Relaxed surfaces of Bi3IrO7 (Cmcm)

Miller indices refer to the conventional cell with roughly a = 7.8 Å, b = 10.8 Å, c = 7.6 Å. A slab's termination, or an adsorbate's site, needn't be the most stable one. Unless it was free, the lattice is the bulk crystal's, which may come from another functional.

A (110) slab (12 Bi, 4 Ir and 28 O atoms, net moment 3.3 μB), relaxed in r2SCAN with the first 17 atoms held:
44
Lattice="6.5828 0 0 0 7.4996 0 0 0 26.9523" pbc="T T F"
Ir 4.33 0 11.517
Bi 0.856 1.875 11.508
Ir 4.33 3.75 11.517
Bi 1.222 5.625 11.525
O 3.817 5.625 11.887
O 6.25 3.98 11.953
O 6.25 7.269 11.953
O 4.139 0.231 13.476
O 4.139 3.519 13.476
O 1.187 1.875 13.783
O 1.187 5.625 13.784
Bi 3.341 5.625 14.463
Bi 0 0 14.64
Bi 0 3.75 14.64
Bi 3.242 1.875 14.816
O 5.396 1.875 15.496
O 5.395 5.625 15.496
O 6.412 0.04 7.47
O 3.205 5.861 7.616
O 3.16 1.703 7.788
Bi 5.368 5.661 8.122
Bi 2.015 7.476 8.439
Bi 5.331 1.643 8.482
Bi 2.312 3.729 8.643
O 0.791 2.141 9.323
O 0.72 5.357 9.375
O 4.414 4.073 9.574
O 4.735 7.27 9.559
O 2.452 0.241 11.079
O 4.854 1.88 11.075
O 2.418 3.517 11.066
O 2.323 7.327 15.591
O 2.386 3.97 15.653
O 0.284 0.129 17.053
O 0.271 3.514 17.094
O 2.807 1.79 17.21
Ir 2.237 7.359 17.47
Ir 2.218 3.688 17.626
Bi 5.354 1.881 17.687
O 4.185 3.9 17.731
Bi 5.654 5.598 17.697
O 4.159 7.199 17.821
O 1.765 5.6 17.991
O 1.876 3.266 19.323

A (110) slab (12 Bi, 4 Ir and 28 O atoms, net moment 1.3 μB), relaxed in r2SCAN with the first 19 atoms held:
44
Lattice="6.5828 0 0 0 7.4996 0 0 0 26.6451" pbc="T T F"
Ir 2.252 0 11.209
Bi 5.361 1.875 11.201
Ir 2.252 3.75 11.209
Bi 5.727 5.625 11.218
O 4.172 3.98 11.646
O 1.739 5.625 11.58
O 4.172 7.269 11.646
O 2.06 0.231 13.169
O 2.06 3.519 13.169
O 5.692 1.875 13.476
O 5.692 5.625 13.477
Bi 1.263 5.625 14.156
Bi 4.505 0 14.333
Bi 4.505 3.75 14.333
Bi 1.164 1.875 14.509
O 3.318 1.875 15.188
O 3.317 5.625 15.189
O 0.366 3.98 15.496
O 0.366 7.269 15.496
O 1.058 5.625 7.519
O 1.046 1.875 7.653
Bi 3.175 5.625 7.941
Bi 0.037 0.013 8.326
Bi 0.037 3.737 8.326
Bi 3.115 1.875 8.381
O 5.229 1.875 8.971
O 2.499 3.953 9.134
O 5.054 5.625 9.068
O 2.499 7.296 9.134
O 0.337 0.223 10.546
O 0.337 3.527 10.546
O 2.765 1.875 10.652
O 4.783 0.191 16.782
O 4.783 3.558 16.782
O 0.806 1.875 17.029
Bi 3.273 1.875 17.428
Ir 0.16 3.751 17.391
Bi 3.7 5.625 17.434
Ir 0.16 7.498 17.391
O 2.074 3.974 17.515
O 6.124 5.625 17.498
O 2.074 7.275 17.515
O 6.272 0.341 19.043
O 6.272 3.409 19.043

A (011) slab (24 Bi, 8 Ir and 56 O atoms, net moment 11.1 μB), relaxed in r2SCAN with the first 38 atoms held:
88
Lattice="7.7011 0 0 0 13.0488 0 0 0 26.0069" pbc="T T F"
O 3.851 4.249 10.776
O 0 10.773 10.776
O 1.477 7.722 10.91
O 6.224 7.722 10.91
Bi 2.039 9.904 11.387
Bi 5.662 9.904 11.387
Bi 0 0 11.469
Ir 3.851 0 11.469
Ir 0 6.524 11.469
Bi 3.851 6.524 11.469
Bi 2.039 3.145 11.551
Bi 5.662 3.145 11.551
O 1.477 5.326 12.029
O 6.224 5.326 12.029
O 0 2.276 12.162
O 3.851 8.799 12.162
O 2.373 12.116 12.406
O 5.328 12.116 12.406
O 3.851 1.595 12.64
O 0 7.084 13.367
O 1.477 9.612 13.601
O 6.224 9.612 13.601
O 3.851 6.404 13.845
O 0 12.929 13.845
O 2.373 3.353 13.978
O 5.328 3.353 13.978
Bi 0 2.155 14.538
Ir 3.851 2.155 14.538
Bi 1.811 5.535 14.455
Bi 5.89 5.535 14.455
Ir 0 8.68 14.538
Bi 3.851 8.68 14.538
Bi 1.811 11.824 14.62
Bi 5.89 11.824 14.62
O 2.373 0.957 15.097
O 5.328 0.957 15.097
O 0 4.43 15.231
O 3.851 10.955 15.231
O 0 2.916 7.262
O 1.467 5.311 7.583
O 6.234 5.311 7.583
O 2.462 12.169 7.832
O 5.239 12.169 7.832
O 0 8.668 8.155
O 3.851 2.139 8.288
Bi 1.84 1.23 8.358
Bi 5.861 1.23 8.358
Ir 0 4.37 8.359
Bi 3.851 4.307 8.534
Bi 0 10.814 8.521
Bi 1.76 7.436 8.582
Bi 5.941 7.436 8.582
Ir 3.851 11.125 8.561
O 2.33 9.871 9.026
O 5.371 9.871 9.026
O 0 0.152 9.197
O 3.851 6.637 9.272
O 1.495 3.44 9.381
O 6.206 3.44 9.381
O 0 6.109 9.534
O 3.851 11.399 10.438
O 2.314 0.897 10.502
O 5.387 0.897 10.502
O 1.536 7.783 15.505
O 6.165 7.783 15.505
O 0 10.329 15.569
O 3.851 2.57 16.473
O 2.356 5.239 16.626
O 5.346 5.239 16.626
O 0 2.043 16.735
O 3.851 8.527 16.809
O 1.52 11.857 16.981
O 6.181 11.857 16.981
Bi 2.09 1.244 17.425
Bi 5.611 1.244 17.425
Ir 0 10.603 17.446
Bi 0 4.373 17.473
Bi 3.851 10.914 17.486
Ir 3.851 4.309 17.648
Bi 2.01 7.45 17.649
Bi 5.691 7.45 17.649
O 0 6.541 17.718
O 3.851 0.011 17.852
O 1.389 9.559 18.175
O 6.312 9.559 18.175
O 2.384 3.368 18.424
O 5.317 3.368 18.424
O 3.851 5.763 18.745

A (001) slab (12 Bi, 4 Ir and 28 O atoms, net moment 3.5 μB), relaxed in r2SCAN with the first 22 atoms held:
44
Lattice="6.5828 0 0 -2.0782 6.2462 0 0 0 27.8149" pbc="T T F"
O 5.395 0.856 10.98
Bi -0.856 3.132 10.98
O 1.739 3.493 10.98
O -0.891 5.39 10.98
Bi 1.263 6.07 10.98
O 2.444 1.164 12.624
O 4.172 3.56 12.624
Bi 0 0 12.855
Ir 2.252 3.123 12.855
O 0.332 2.687 13.085
O 2.06 5.083 13.085
Bi 3.242 0.176 14.73
O 5.396 0.856 14.73
O 2.766 2.753 14.73
Bi 5.361 3.114 14.73
O -0.891 5.39 14.73
O 0.332 2.687 16.374
O 2.06 5.083 16.374
Bi 0 0 16.604
Ir 2.252 3.123 16.604
O 2.444 1.164 16.835
O 4.172 3.56 16.835
O 2.838 2.701 7.244
Bi 3.142 0.29 7.305
Bi 5.221 3.173 7.305
O 5.21 0.99 7.517
O -0.852 5.362 7.524
O 0.334 2.697 8.815
O 2.051 5.078 8.815
Bi 6.516 0.048 8.994
Ir 2.25 3.125 9.047
O 2.487 1.137 9.243
O 4.211 3.527 9.243
O 1.685 3.532 18.399
O 5.423 0.837 18.679
Bi -0.837 3.115 18.661
Bi 1.284 6.057 18.661
O -0.995 5.465 18.844
Ir 2.424 2.999 20.075
O 2.718 1.15 20.245
O 4.271 3.304 20.245
O 0.512 2.444 20.337
O 2.347 4.989 20.337
Bi 6.489 0.067 20.391

A (121) slab (36 Bi, 12 Ir and 84 O atoms, net moment 8.4 μB), relaxed in r2SCAN with the first 52 atoms held:
132
Lattice="10.7494 0 0 0.2849 15.1491 0 0 0 27.4606" pbc="T T F"
Bi 2.912 9.412 11.048
O 7.057 11.712 11.203
O 4.156 0.304 11.25
O 6.968 14.642 11.388
O 6.825 6.176 12.286
O 9.352 5.365 12.423
O 6.736 9.106 12.47
Bi 10.881 11.406 12.626
O 6.272 1.766 12.703
O 9.441 1.985 12.692
Bi 5.528 3.945 12.738
O 9.584 9.559 12.692
O 9.173 13.174 12.656
Bi 0 0 12.784
Ir 5.375 0 12.784
Bi 0.142 7.575 12.784
Ir 5.517 7.575 12.784
Bi 5.507 11.204 12.829
O 1.861 1.975 12.911
Bi 0.153 3.743 12.941
O 1.451 5.59 12.875
O 1.593 13.164 12.875
O 4.762 13.383 12.864
O 4.298 6.043 13.097
O 1.682 9.784 13.144
O 4.209 8.973 13.281
O 4.067 0.507 14.179
O 6.879 14.845 14.317
O 3.978 3.437 14.364
Bi 8.123 5.737 14.519
O 6.414 7.505 14.55
O 6.825 3.89 14.586
O 3.798 11.246 14.597
O 6.968 11.465 14.585
Bi 3.054 13.425 14.632
Ir 2.759 1.906 14.677
Bi 8.133 1.906 14.677
Bi 2.748 5.535 14.723
Ir 2.901 9.48 14.677
Bi 8.276 9.48 14.677
O 9.584 7.495 14.769
O 2.004 7.714 14.758
O 10.137 11.455 14.804
Bi 8.429 13.223 14.835
O 9.726 15.07 14.768
O 1.539 0.374 14.991
O 9.673 4.115 15.037
O 1.451 3.304 15.175
O 1.593 9.987 16.073
O 4.12 9.176 16.21
O 1.504 12.917 16.257
Bi 5.364 0.068 16.413
O 10.105 3.76 7.423
O 0.375 11.294 7.352
O 1.248 2.176 8.734
O 1.237 5.265 8.825
Bi 10.636 0.265 8.927
O 4.189 5.698 8.9
Bi 10.6 7.106 9.021
Bi 5.446 7.549 8.967
Ir 10.748 3.676 9.062
Bi 5.75 4.046 9.098
Ir 10.897 11.352 9.051
O 1.041 13.163 9.129
O 4.329 13.161 9.085
Bi 5.819 11.595 9.198
O 7.224 13.392 9.189
O 6.537 1.741 9.293
O 10.131 9.591 9.286
Bi 5.67 15.042 9.334
O 6.868 6.045 9.418
O 6.775 9.215 9.351
O 9.624 2.137 9.599
O 9.567 5.225 9.657
O 9.576 11.889 10.408
Bi 2.675 5.554 10.465
O 1.363 7.502 10.467
O 1.251 0.147 10.601
O 1.329 11.086 10.584
Bi 2.678 13.202 10.569
O 9.514 14.824 10.614
Bi 2.53 1.975 10.718
O 4.358 3.62 10.666
Bi 8.348 9.562 10.738
O 9.193 7.449 10.811
O 4.328 11.012 10.771
Bi 7.94 1.697 10.917
O 0.929 3.618 10.886
O 7.225 3.943 10.907
Ir 8.168 5.707 10.935
Ir 8.278 13.269 10.9
O 4.613 7.722 10.953
O 3.663 1.758 16.507
Ir 0.108 3.773 16.526
Bi 0.336 7.783 16.543
O 9.832 2.031 16.65
O 1.051 5.537 16.554
O 7.346 5.862 16.574
Ir 0.282 11.36 16.561
Bi 5.746 7.505 16.743
O 4.233 13.618 16.69
Bi 10.962 15.067 16.722
O 3.917 5.86 16.795
O 9.797 9.806 16.846
O 7.025 9.333 16.859
Bi 5.883 11.428 16.891
O 7.231 13.544 16.876
O 6.912 1.978 16.994
Bi 5.601 3.926 16.996
O 9.734 12.74 17.052
O 9.458 4.255 17.804
O 9.401 7.343 17.862
O 1.407 3.435 18.043
O 1.501 0.265 18.109
Bi 2.891 9.587 18.127
O 1.739 7.739 18.167
O 9.179 15.039 18.175
O 1.337 11.237 18.272
O 7.52 11.466 18.331
Bi 2.742 13.034 18.263
Bi 8.425 2.374 18.44
Bi 2.526 5.434 18.363
Ir 8.277 5.804 18.399
O 4.232 11.468 18.376
Ir 8.413 13.277 18.41
Bi 2.83 1.931 18.494
Bi 8.389 9.215 18.533
O 4.087 3.782 18.56
O 7.039 4.215 18.636
O 7.028 7.304 18.726
O 8.92 5.72 20.038
O 8.186 13.336 20.108

A (112) slab (24 Bi, 8 Ir and 56 O atoms, net moment 6.5 μB), relaxed in r2SCAN with the first 34 atoms held:
88
Lattice="6.5828 0 0 -2.4265 14.5706 0 0 0 27.3242" pbc="T T F"
O 1.187 3.629 11.612
O 3.266 10.915 11.612
O -2.094 14.078 11.63
Bi 3.341 3.046 11.962
O 2.411 7.031 12.026
O -0.332 6.045 12.079
Ir 4.33 6.538 12.052
Bi -1.263 10.029 12.143
Ir -0.174 13.823 12.052
O 5.395 2.161 12.493
O 0.891 9.446 12.493
O 1.746 13.567 12.475
O -0.366 12.024 12.863
O 4.139 4.976 13.259
O 4.844 7.82 13.469
Bi 5.727 0.21 13.664
Bi 0 3.86 13.66
Bi 0.856 7.51 13.655
Bi 2.078 11.145 13.66
O -0.687 14.471 13.85
O 2.444 2.744 14.061
O 4.522 10.266 14.457
O 1.187 5.559 14.827
O 2.411 8.723 14.845
O 3.265 12.844 14.827
O 0.332 1.675 15.24
Bi -1.164 12.262 15.177
O 4.172 0.689 15.294
Ir 2.252 1.182 15.267
Ir 4.33 8.468 15.267
Bi 3.242 4.674 15.358
O 5.396 4.091 15.708
O -0.332 8.212 15.69
O 0.891 11.376 15.708
Bi 2.417 6.985 7.455
O -0.542 10.714 7.521
Bi -2.189 14.083 7.476
O -0.018 13.484 7.694
O 4.625 6.413 7.959
O 0.978 1.298 8.326
O 3.2 8.73 8.357
O 2.54 5.106 8.527
Bi -1.229 8.443 8.721
Ir -0.13 11.842 8.855
O -2.017 12.51 8.939
O 5.279 0.063 8.997
Bi 3.08 0.7 8.974
Ir 4.438 4.796 9.044
O 0.887 7.386 8.974
O 1.769 11.336 9.038
O -0.258 4.316 9.25
O 4.255 2.913 9.725
O -0.31 10.273 10.089
Bi -0.175 2.183 10.17
Bi 1.97 9.461 10.248
O 0.356 13.257 10.233
Bi 1.203 5.588 10.412
Bi 2.924 12.884 10.432
O 3.752 5.226 10.739
O 4.729 8.05 10.795
O 2.613 1.011 11.199
O 4.052 6.698 16.172
O -0.316 14.2 16.559
O 2.729 2.439 16.667
Bi 5.316 2.06 16.821
Bi 1.239 9.407 16.84
Bi 2.006 13.124 16.966
Bi 0.153 5.755 17.052
O 3.821 9.091 17.088
O 4.562 12.099 17.323
O 2.34 4.845 17.632
O 5.766 0.137 17.789
O 1.481 7.413 17.912
O 0.294 3.324 18.089
Bi 3.54 7.149 18.329
O -0.297 10.098 18.409
O 2.391 10.969 18.429
Ir 2.28 3.144 18.478
Ir 4.334 10.489 18.513
Bi -1.331 13.824 18.556
O 4.192 2.859 18.842
O 0.761 13.052 18.903
O 5.591 5.634 19.023
O 3.981 9.091 19.648
O -1.589 11.796 19.826
Bi 5.8 3.803 19.909
Bi 0.684 11.247 19.907
O 1.727 3.116 20.178

A (111) slab (18 Bi, 6 Ir and 42 O atoms, net moment 5.6 μB), relaxed in r2SCAN with the first 25 atoms held:
66
Lattice="6.5828 0 0 2.0782 9.76 0 0 0 28.654" pbc="T T F"
O 1.187 1.989 11.825
O 6.25 4.778 11.766
O 4.522 8.838 12.03
Bi 7.805 6.315 12.49
Bi 3.242 1.328 12.618
O 4.139 3.449 12.641
O 3.817 6.084 12.767
O 5.396 0.893 13.141
O 2.411 8.218 13.495
Bi 6.583 2.881 13.683
Ir 4.33 7.761 13.683
O 6.25 7.305 13.871
O 1.187 4.87 14.225
O 4.844 9.439 14.598
O 2.444 2.314 14.725
Bi 3.341 4.435 14.747
Bi 7.439 9.208 14.876
O 4.139 6.685 15.336
O 5.395 3.774 15.541
O 0.332 0.985 15.6
Ir 2.252 0.883 16.083
Bi 6.583 5.763 16.083
O 4.172 0.781 16.566
O 7.77 7.751 16.624
O 2.444 4.841 16.829
O 4.678 2.899 7.35
Bi 1.501 0.853 7.703
Bi 5.239 5.337 8
O 6.377 7.306 8.035
O 3.71 0.356 8.067
O 7.251 4.851 8.335
Bi 1.774 6.814 8.745
O 3.325 8.877 8.842
Ir 4.409 1.982 8.893
O 2.456 2.302 8.99
O 6.4 1.526 9.085
Bi 5.403 8.464 9.749
O 4.937 3.767 9.751
O 4.638 6.283 9.87
Bi 0.867 3.491 10.101
O 7.619 7.696 10.511
O 4.379 0.972 10.626
O 2.437 5.007 10.755
Bi 6.5 0.14 11.228
Ir 4.351 4.886 11.284
Bi 5.651 2.29 17.345
Bi 3.267 7.095 17.397
O 4.01 9.277 17.5
O 1.827 2.044 17.62
O 5.401 6.551 17.928
O 4.308 3.66 18.384
O 6.993 4.117 18.434
Ir 2.35 3.767 18.461
Bi 6.472 8.643 18.753
O 5.197 0.994 19.325
Bi 1.322 0.582 19.427
O 2.849 5.489 19.377
O 2.246 7.968 19.359
Bi 5.482 4.981 19.79
O 2.444 2.57 20.075
O 5.039 9.388 20.226
O 6.793 7.225 20.524
Ir 1.93 6.555 20.634
Bi 4.209 1.717 21.063
O 5.499 3.305 21.08
O 2.44 6.239 22.218

A (131) slab (24 Bi, 8 Ir and 56 O atoms, net moment 4.9 μB), relaxed in r2SCAN with the first 34 atoms held:
88
Lattice="9.9788 0 0 2.6647 10.4139 0 0 0 26.2756" pbc="T T F"
O 11.242 8.998 11.047
O 9.157 1.707 11.101
Bi 7.802 3.562 11.201
Bi 8.981 8.808 11.44
O 6.615 8.145 11.498
O 6.381 5.265 11.628
O 3.774 8.78 11.892
O 5.975 2.43 12.026
Bi 4.189 4.476 12.106
Ir 5.521 9.683 12.106
O 2.403 6.522 12.185
O 4.604 0.172 12.32
O 1.997 3.687 12.584
O 1.764 0.807 12.713
Bi 9.376 0.143 12.772
Bi 10.555 5.39 13.011
O 9.2 7.245 13.111
O 9.779 10.368 13.165
O 8.446 4.166 13.328
Ir 5.675 1.248 13.59
Bi 7.007 6.455 13.59
O 5.568 8.745 13.852
O 4.235 2.543 14.014
O 4.815 5.666 14.068
Bi 3.46 7.521 14.168
Bi 1.974 2.353 14.407
O 9.586 1.69 14.466
O 12.017 9.224 14.595
O 6.745 2.325 14.859
O 11.611 6.389 14.994
Ir 8.493 3.228 15.073
Bi 9.825 8.435 15.073
O 5.375 0.067 15.153
O 10.241 4.131 15.287
O 7.305 3.396 6.145
O 9.563 6.682 7.546
Ir 7.022 3.891 7.742
Bi 8.576 8.614 7.781
O 3.951 1.069 7.94
O 5.727 5.16 8.015
O 6.54 8.316 8.211
Bi 5.005 10.137 8.156
Bi 3.07 5.176 8.449
O 10.99 4.242 8.625
O 0.784 1.294 8.679
O 6.98 2.573 9.033
O 8.035 4.924 9.099
Ir 9.811 5.771 9.205
O 3.059 9.039 9.229
Bi 8.98 0.304 9.274
O 11.604 6.571 9.453
O 8.835 10.038 9.488
Bi 4.836 1.336 9.814
Bi 6.36 6.696 9.769
O 8.719 7.331 9.794
O 3.467 3.67 9.881
O 4.093 6.412 10.074
O 2.948 0.087 10.259
Bi 1.335 2.805 10.294
Ir 2.702 7.727 10.649
O 9.92 4.737 10.933
O 7.613 7.651 15.539
O 7.401 4.78 15.71
Bi 5.038 3.989 15.787
O 2.738 3.846 16.187
O 4.032 8.275 16.235
Bi 6.311 9.339 16.194
O 2.331 0.948 16.342
Ir 11.275 5.182 16.527
O 8.567 2.373 16.865
Bi 2.763 10.349 16.898
O 9.887 6.621 16.956
Bi 6.284 0.906 17.056
O 10.602 9.331 17.238
O 4.906 2.478 17.318
Bi 7.557 6.178 17.419
O 5.137 5.561 17.46
O 2.365 6.292 17.743
Ir 4.157 7.163 17.751
O 7.559 9.977 17.787
Bi 2.596 2.271 18.041
O 5.781 7.998 18.043
O 1.002 3.894 18.06
O 2.982 8.648 18.454
O 0.71 1.208 18.552
Bi 10.937 7.77 18.589
Bi 9.188 2.992 18.805
O 8.303 4.88 18.85

A (221) slab (24 Bi, 8 Ir and 56 O atoms, net moment 6.7 μB), relaxed in r2SCAN with the first 33 atoms held:
88
Lattice="6.5828 0 0 2.0782 16.2477 0 0 0 25.8215" pbc="T T F"
Bi 0 0 10.826
O 1.187 2.06 10.756
Ir 4.33 8.124 10.826
O 7.474 14.188 10.896
O 4.139 3.696 11.105
O 6.25 7.743 11.14
O 4.844 9.997 11.205
Bi 7.439 9.858 11.539
Bi 3.242 1.663 11.709
O 2.411 11.54 11.776
O 4.522 15.587 11.811
O 1.187 5.522 12.198
O 5.396 1.402 12.337
Bi 6.583 3.462 12.267
Ir 4.33 11.585 12.267
O 4.139 7.584 12.723
Bi 3.341 5.26 12.825
O 6.25 11.631 12.759
Bi 7.805 13.313 12.996
O 3.817 13.174 13.33
O 2.444 3.227 13.43
O 2.411 15.428 13.395
O 1.187 8.983 13.639
Bi 6.583 6.923 13.709
Ir 4.33 15.047 13.709
O 5.395 4.863 13.779
O 4.139 10.619 13.988
O 6.25 14.666 14.023
O 2.766 0.673 14.088
Bi 5.361 0.534 14.422
Bi 3.242 8.586 14.592
O 0.332 2.216 14.659
O 2.444 6.263 14.694
Bi 3.503 16.014 7.352
O 5.777 15.723 7.689
Bi 2.498 9.136 7.817
O 4.653 5.671 7.944
O 3.619 11.659 7.902
O 2.401 1.593 8.003
O 1.285 7.532 8.192
Ir 4.332 1.225 8.262
O 4.861 3.057 8.391
O 6.332 0.863 8.461
O 6.593 12.826 8.575
Bi 0.824 3.057 8.749
Bi 5.364 11.044 8.881
O 4.271 8.652 8.958
O 3.289 14.862 9.042
O 2.404 4.547 9.165
O 1.434 10.397 9.173
Bi 2.182 12.499 9.341
Ir 4.345 4.692 9.397
Bi 5.588 14.428 9.783
O 4.345 0.528 9.999
O 6.273 4.689 9.968
Bi 1.295 6.472 10.037
O 3.794 6.255 10.498
O 4.634 12.459 10.506
O 2.399 8.351 10.869
O 7.924 12.256 14.979
Ir 2.255 2.224 15.166
Bi 6.594 10.502 15.406
O 5.29 8.05 15.464
O 3.943 14.526 15.633
O 4.176 2.219 15.768
Bi 5.754 3.927 15.911
Bi 3.373 12.262 15.866
O 6.915 6.059 16.233
O 1.789 3.771 16.314
O 2.111 9.967 16.348
Bi 6.758 13.876 16.52
Ir 2.274 5.701 16.582
O 5.901 0.095 16.694
O 4.21 5.41 16.735
O 5.661 12.068 16.703
O 2.118 1.291 16.96
O 2.809 7.595 16.973
Bi 5.445 7.188 17.348
O 2.213 13.442 17.405
O 6.617 9.342 17.488
Bi 3.34 15.404 17.533
Bi 4.347 1.055 17.794
Ir 1.774 8.859 17.92
O 5.626 15.281 17.922
O 6.069 3.034 18.009
O 1.817 5.235 18.387
Bi 1.469 3.124 18.459
O 2.193 8.977 19.554
